Relaxed surfaces of MoTiV4O9 (P321)

Miller indices refer to the conventional cell with roughly a = 5.0 Å, c = 14.0 Å. A slab's termination, or an adsorbate's site, needn't be the most stable one. Unless it was free, the lattice is the bulk crystal's, which may come from another functional.

A (01-12) slab with H added as an adsorbate (1 H, 4 Mo, 36 O, 4 Ti and 16 V atoms, net moment 15.1 μB), relaxed in r2SCAN with the first 30 atoms held:
61
Lattice="5.0168 0 0 0 16.6081 0 0 0 20.8795" pbc="T T F"
O 1.654 2.947 6.11
O 0.783 0.099 6.18
O 0.891 5.736 6.263
O 1.68 8.443 6.299
O 0.854 11.195 6.269
O 1.726 13.959 6.276
Mo 2.395 1.154 6.713
V 0.153 3.945 6.75
V 0.075 9.431 6.7
V 2.391 12.158 6.666
V 0.102 14.939 6.667
Ti 2.359 6.69 6.756
O 3.473 5.124 7.243
O 4.048 7.836 7.241
O 4.161 2.283 7.293
O 3.467 10.584 7.275
O 4.055 13.309 7.284
O 3.445 16.003 7.308
V 0 0.588 8.004
Mo 2.508 3.371 8.013
V 0 11.735 8.05
V 0 6.252 8.082
V 2.508 9.015 8.079
Ti 2.508 14.506 8.052
O 0.831 15.338 8.448
O 1.763 7.135 8.492
O 0.779 9.873 8.486
O 1.724 12.63 8.452
O 1.668 1.513 8.577
O 0.755 4.38 8.57
O 4.124 0.661 9.766
O 3.257 14.488 9.827
O 3.389 3.5 9.91
O 4.234 6.241 9.895
O 3.302 9.032 9.866
O 4.236 11.78 9.855
V 0.058 9.839 10.319
V 2.585 1.635 10.386
Ti 0.088 4.3 10.443
V 2.532 7.122 10.35
V 2.467 12.641 10.351
Mo 5.01 15.518 10.446
O 0.981 2.748 11.123
O 1.546 5.56 11.124
O 0.974 8.272 11.088
O 1.64 0.012 11.196
O 1.557 11.048 11.159
O 0.961 13.753 11.195
Ti 4.84 12.192 11.61
V 2.616 3.917 11.698
V 4.88 6.697 11.67
V 2.58 9.44 11.657
V 2.662 14.941 11.652
Mo 4.924 1.033 11.942
O 4.215 10.428 12.047
O 4.268 4.911 12.096
O 3.384 7.68 12.098
O 3.384 13.126 12.14
O 3.452 2.175 12.176
O 4.208 15.864 12.383
H 0.585 1.196 13.495

A (01-12) slab with H added as an adsorbate (1 H, 4 Mo, 36 O, 4 Ti and 16 V atoms, net moment 17.2 μB), relaxed in r2SCAN with the first 30 atoms held:
61
Lattice="5.0168 0 0 0 16.6081 0 0 0 20.8795" pbc="T T F"
O 4.163 15.945 6.106
O 3.306 2.175 6.175
O 4.244 4.921 6.254
O 3.372 7.684 6.286
O 4.195 10.447 6.32
O 3.407 13.153 6.262
Mo 4.909 1.127 6.717
V 2.615 3.942 6.661
V 4.886 6.698 6.659
V 2.561 9.43 6.712
Ti 4.869 12.19 6.748
V 2.674 14.948 6.744
O 1.555 11.052 7.236
O 0.97 13.762 7.244
O 0.941 2.881 7.303
O 1.54 5.582 7.279
O 0.952 8.291 7.284
O 1.653 16.593 7.289
V 2.508 1.693 7.998
Ti 0 4.383 8.046
Mo 0 15.511 8.011
V 2.508 7.131 8.058
V 0 9.862 8.081
V 2.508 12.626 8.084
O 3.339 3.544 8.448
O 4.233 6.248 8.442
O 3.284 9.009 8.487
O 4.264 11.75 8.495
O 4.179 0.761 8.577
O 3.262 14.502 8.569
O 1.614 1.617 9.766
O 0.747 4.391 9.827
O 1.734 7.112 9.857
O 0.796 9.851 9.867
O 1.725 12.62 9.874
O 0.88 15.384 9.909
V 2.573 9.033 10.321
V 0.079 0.654 10.383
Mo 2.501 3.365 10.442
V 4.976 6.238 10.352
V 0.024 11.749 10.358
Ti 2.605 14.607 10.444
O 3.492 10.593 11.103
O 4.071 13.337 11.104
O 3.49 16.15 11.125
O 4.148 2.266 11.193
O 3.468 5.132 11.192
O 4.055 7.837 11.151
Ti 2.339 6.695 11.604
V 0.15 3.956 11.651
V 0.102 9.436 11.67
V 2.397 12.17 11.655
V 0.108 14.973 11.696
Mo 2.41 1.26 11.948
O 0.871 5.763 12.134
O 1.706 8.459 12.066
O 0.874 11.207 12.11
O 1.765 13.976 12.07
O 0.944 0.108 12.175
O 1.7 3.035 12.386
H 3.091 1.108 13.503

A (01-12) slab with H added as an adsorbate (1 H, 4 Mo, 36 O, 4 Ti and 16 V atoms, net moment 17 μB), relaxed in r2SCAN with the first 30 atoms held:
61
Lattice="5.0168 0 0 0 16.6081 0 0 0 20.8795" pbc="T T F"
O 4.163 15.945 6.106
O 3.306 2.175 6.175
O 4.244 4.921 6.254
O 3.372 7.684 6.286
O 4.195 10.447 6.32
O 3.407 13.153 6.262
Mo 4.909 1.127 6.717
V 2.615 3.942 6.661
V 4.886 6.698 6.659
V 2.561 9.43 6.712
Ti 4.869 12.19 6.748
V 2.674 14.948 6.744
O 1.555 11.052 7.236
O 0.97 13.762 7.244
O 0.941 2.881 7.303
O 1.54 5.582 7.279
O 0.952 8.291 7.284
O 1.653 16.593 7.289
V 2.508 1.693 7.998
Ti 0 4.383 8.046
Mo 0 15.511 8.011
V 2.508 7.131 8.058
V 0 9.862 8.081
V 2.508 12.626 8.084
O 3.339 3.544 8.448
O 4.233 6.248 8.442
O 3.284 9.009 8.487
O 4.264 11.75 8.495
O 4.179 0.761 8.577
O 3.262 14.502 8.569
O 1.661 1.557 9.811
O 0.755 4.398 9.831
O 1.693 7.127 9.875
O 0.766 9.838 9.885
O 1.708 12.61 9.903
O 0.851 15.344 9.924
V 4.95 6.261 10.344
V 2.544 9.024 10.324
V 0.021 0.601 10.441
Mo 2.521 3.399 10.403
V 5.01 11.722 10.367
Ti 2.543 14.467 10.396
O 3.453 10.61 11.113
O 4.051 13.314 11.109
O 3.455 16.017 11.108
O 4.16 2.276 11.168
O 3.4 5.151 11.18
O 3.999 7.81 11.179
Mo 2.407 1.076 11.647
V 5.011 4.031 11.604
Ti 2.265 6.785 11.644
V 0.016 9.431 11.679
V 2.359 12.134 11.725
V 0.109 14.932 11.704
O 0.823 11.197 12.141
O 1.734 13.952 12.123
O 0.819 5.741 12.156
O 1.642 8.462 12.165
O 0.805 0.079 12.26
O 1.62 3.007 12.379
H 2.053 3.476 13.1

A (01-12) slab with H added as an adsorbate (1 H, 4 Mo, 36 O, 4 Ti and 16 V atoms, net moment 17.1 μB), relaxed in r2SCAN with the first 30 atoms held:
61
Lattice="5.0168 0 0 0 16.6081 0 0 0 20.8795" pbc="T T F"
O 1.654 2.947 6.11
O 0.783 0.099 6.18
O 0.891 5.736 6.263
O 1.68 8.443 6.299
O 0.854 11.195 6.269
O 1.726 13.959 6.276
Mo 2.395 1.154 6.713
V 0.153 3.945 6.75
V 0.075 9.431 6.7
V 2.391 12.158 6.666
V 0.102 14.939 6.667
Ti 2.359 6.69 6.756
O 3.473 5.124 7.243
O 4.048 7.836 7.241
O 4.161 2.283 7.293
O 3.467 10.584 7.275
O 4.055 13.309 7.284
O 3.445 16.003 7.308
V 0 0.588 8.004
Mo 2.508 3.371 8.013
V 0 11.735 8.05
V 0 6.252 8.082
V 2.508 9.015 8.079
Ti 2.508 14.506 8.052
O 0.831 15.338 8.448
O 1.763 7.135 8.492
O 0.779 9.873 8.486
O 1.724 12.63 8.452
O 1.668 1.513 8.577
O 0.755 4.38 8.57
O 4.179 0.72 9.817
O 3.287 14.473 9.819
O 3.378 3.54 9.922
O 4.257 6.295 9.93
O 3.274 9.064 9.876
O 4.228 11.774 9.866
V 0.023 9.826 10.306
V 2.459 12.609 10.345
V 2.535 1.693 10.44
Ti 0.031 4.464 10.404
V 2.496 7.18 10.365
Mo 0.028 15.49 10.409
O 0.969 2.894 11.11
O 1.575 5.578 11.11
O 0.951 8.305 11.134
O 1.671 0.002 11.16
O 1.517 11.063 11.165
O 0.935 13.745 11.182
Mo 4.945 1.223 11.638
Ti 4.819 12.129 11.633
V 2.554 14.874 11.597
V 2.652 3.96 11.707
V 4.927 6.719 11.749
V 2.571 9.409 11.679
O 3.384 7.668 12.117
O 4.192 10.443 12.097
O 4.263 4.927 12.161
O 3.373 13.142 12.162
O 3.335 2.202 12.259
O 4.164 15.901 12.386
H 4.594 15.439 13.112

A (01-12) slab with H added as an adsorbate (1 H, 4 Mo, 36 O, 4 Ti and 16 V atoms, net moment 15.3 μB), relaxed in r2SCAN with the first 30 atoms held:
61
Lattice="5.0168 0 0 0 16.6081 0 0 0 20.8795" pbc="T T F"
O 4.163 15.945 6.106
O 3.306 2.175 6.175
O 4.244 4.921 6.254
O 3.372 7.684 6.286
O 4.195 10.447 6.32
O 3.407 13.153 6.262
Mo 4.909 1.127 6.717
V 2.615 3.942 6.661
V 4.886 6.698 6.659
V 2.561 9.43 6.712
Ti 4.869 12.19 6.748
V 2.674 14.948 6.744
O 1.555 11.052 7.236
O 0.97 13.762 7.244
O 0.941 2.881 7.303
O 1.54 5.582 7.279
O 0.952 8.291 7.284
O 1.653 16.593 7.289
V 2.508 1.693 7.998
Ti 0 4.383 8.046
Mo 0 15.511 8.011
V 2.508 7.131 8.058
V 0 9.862 8.081
V 2.508 12.626 8.084
O 3.339 3.544 8.448
O 4.233 6.248 8.442
O 3.284 9.009 8.487
O 4.264 11.75 8.495
O 4.179 0.761 8.577
O 3.262 14.502 8.569
O 1.67 1.574 9.812
O 0.748 4.426 9.82
O 0.825 9.939 9.774
O 1.751 7.143 9.851
O 1.73 12.609 9.896
O 0.857 15.37 9.916
V 4.992 6.287 10.345
V 2.543 9.112 10.34
V 0.015 0.642 10.441
Mo 2.509 3.435 10.449
V 0.018 11.715 10.35
Ti 2.557 14.534 10.436
O 4.169 2.332 11.139
O 4.085 7.918 11.125
O 3.503 10.594 11.111
O 4.078 13.306 11.096
O 3.469 16.053 11.117
O 3.485 5.174 11.195
Ti 2.364 6.754 11.608
Mo 2.395 1.202 11.687
V 0.173 3.997 11.66
V 2.418 12.158 11.699
V 0.114 14.969 11.699
V 0.057 9.42 11.91
O 1.709 8.497 12.043
O 0.886 11.132 12.044
O 0.909 5.803 12.123
O 1.75 13.977 12.108
O 0.801 0.126 12.225
O 1.67 2.999 12.326
H 4.475 9.261 13.435

A (01-12) slab (4 Mo, 36 O, 4 Ti and 16 V atoms, net moment 16 μB), relaxed in r2SCAN with the first 30 atoms held:
60
Lattice="5.0168 0 0 0 16.6081 0 0 0 20.8795" pbc="T T F"
O 4.163 15.945 6.106
O 3.306 2.175 6.175
O 4.244 4.921 6.254
O 3.372 7.684 6.286
O 4.195 10.447 6.32
O 3.407 13.153 6.262
Mo 4.909 1.127 6.717
V 2.615 3.942 6.661
V 4.886 6.698 6.659
V 2.561 9.43 6.712
Ti 4.869 12.19 6.748
V 2.674 14.948 6.744
O 1.555 11.052 7.236
O 0.97 13.762 7.244
O 0.941 2.881 7.303
O 1.54 5.582 7.279
O 0.952 8.291 7.284
O 1.653 16.593 7.289
V 2.508 1.693 7.998
Ti 0 4.383 8.046
Mo 0 15.511 8.011
V 2.508 7.131 8.058
V 0 9.862 8.081
V 2.508 12.626 8.084
O 3.339 3.544 8.448
O 4.233 6.248 8.442
O 3.284 9.009 8.487
O 4.264 11.75 8.495
O 4.179 0.761 8.577
O 3.262 14.502 8.569
O 1.665 1.555 9.811
O 0.736 4.406 9.828
O 1.73 7.127 9.851
O 0.79 9.852 9.869
O 1.72 12.615 9.884
O 0.851 15.365 9.918
V 2.568 9.038 10.32
V 0.013 0.633 10.442
Mo 2.496 3.412 10.444
V 4.972 6.252 10.35
V 0.01 11.744 10.361
Ti 2.555 14.547 10.424
O 4.159 2.319 11.14
O 3.484 10.591 11.11
O 4.057 13.319 11.112
O 3.463 16.052 11.119
O 3.463 5.145 11.2
O 4.046 7.85 11.159
Ti 2.331 6.703 11.599
Mo 2.387 1.19 11.691
V 0.162 3.969 11.667
V 0.094 9.431 11.672
V 2.39 12.158 11.676
V 0.107 14.965 11.7
O 1.7 8.471 12.065
O 0.857 11.2 12.12
O 1.739 13.959 12.099
O 0.796 0.117 12.237
O 0.87 5.777 12.15
O 1.657 2.983 12.335

A (01-12) slab (4 Mo, 36 O, 4 Ti and 16 V atoms, net moment 16 μB), relaxed in HSE06+D4 with the first 30 atoms held:
60
Lattice="5.0168 0 0 0 16.6081 0 0 0 20.8795" pbc="T T F"
O 4.163 15.945 6.106
O 3.306 2.175 6.175
O 4.244 4.921 6.254
O 3.372 7.684 6.286
O 4.195 10.447 6.32
O 3.407 13.153 6.262
Mo 4.909 1.127 6.717
V 2.615 3.942 6.661
V 4.886 6.698 6.659
V 2.561 9.43 6.712
Ti 4.869 12.19 6.748
V 2.674 14.948 6.744
O 1.555 11.052 7.236
O 0.97 13.762 7.244
O 0.941 2.881 7.303
O 1.54 5.582 7.279
O 0.952 8.291 7.284
O 1.653 16.593 7.289
V 2.508 1.693 7.998
Ti 0 4.383 8.046
Mo 0 15.511 8.011
V 2.508 7.131 8.058
V 0 9.862 8.081
V 2.508 12.626 8.084
O 3.339 3.544 8.448
O 4.233 6.248 8.442
O 3.284 9.009 8.487
O 4.264 11.75 8.495
O 4.179 0.761 8.577
O 3.262 14.502 8.569
O 1.67 1.62 9.846
O 0.729 4.454 9.814
O 1.744 7.202 9.84
O 0.774 9.952 9.854
O 1.719 12.701 9.908
O 0.867 15.423 9.915
V 4.974 6.317 10.325
V 2.56 9.161 10.302
V 5.005 11.86 10.332
V 5.013 0.686 10.429
Mo 2.503 3.462 10.409
Ti 2.525 14.607 10.384
O 4.144 2.396 11.126
O 4.024 7.942 11.147
O 3.486 10.656 11.106
O 4.041 13.372 11.079
O 3.439 16.096 11.08
O 3.445 5.231 11.172
Ti 2.332 6.761 11.553
Mo 2.398 1.251 11.692
V 0.126 4.044 11.657
V 0.091 9.484 11.663
V 2.389 12.232 11.699
V 0.088 15.046 11.708
O 1.705 8.541 12.001
O 0.904 5.848 12.122
O 0.818 11.268 12.062
O 1.778 14.032 12.065
O 0.8 0.199 12.217
O 1.631 3.059 12.267

A (01-12) slab with H added as an adsorbate (1 H, 4 Mo, 36 O, 4 Ti and 16 V atoms, net moment 17 μB), relaxed in HSE06+D4 with the first 30 atoms held:
61
Lattice="5.0168 0 0 0 16.6081 0 0 0 20.8795" pbc="T T F"
O 4.163 15.945 6.106
O 3.306 2.175 6.175
O 4.244 4.921 6.254
O 3.372 7.684 6.286
O 4.195 10.447 6.32
O 3.407 13.153 6.262
Mo 4.909 1.127 6.717
V 2.615 3.942 6.661
V 4.886 6.698 6.659
V 2.561 9.43 6.712
Ti 4.869 12.19 6.748
V 2.674 14.948 6.744
O 1.555 11.052 7.236
O 0.97 13.762 7.244
O 0.941 2.881 7.303
O 1.54 5.582 7.279
O 0.952 8.291 7.284
O 1.653 16.593 7.289
V 2.508 1.693 7.998
Ti 0 4.383 8.046
Mo 0 15.511 8.011
V 2.508 7.131 8.058
V 0 9.862 8.081
V 2.508 12.626 8.084
O 3.339 3.544 8.448
O 4.233 6.248 8.442
O 3.284 9.009 8.487
O 4.264 11.75 8.495
O 4.179 0.761 8.577
O 3.262 14.502 8.569
O 1.619 1.678 9.797
O 0.738 4.46 9.811
O 1.739 7.179 9.849
O 0.788 9.952 9.852
O 1.723 12.709 9.901
O 0.896 15.455 9.903
V 4.971 6.3 10.318
V 2.577 9.171 10.302
V 0.01 11.869 10.32
V 0.064 0.723 10.363
Mo 2.504 3.429 10.409
Ti 2.578 14.679 10.41
O 4.05 7.932 11.123
O 3.504 10.658 11.095
O 4.054 13.384 11.064
O 3.479 16.202 11.081
O 4.13 2.337 11.154
O 3.451 5.236 11.166
V 0.106 4.051 11.649
Ti 2.345 6.766 11.558
V 0.111 9.501 11.661
V 2.405 12.254 11.681
V 0.091 15.037 11.71
Mo 2.415 1.341 11.939
O 1.728 8.546 11.996
O 1.819 14.052 12.047
O 0.955 0.215 12.132
O 0.906 5.872 12.1
O 0.836 11.273 12.062
O 1.691 3.106 12.321
H 3.12 1.204 13.478
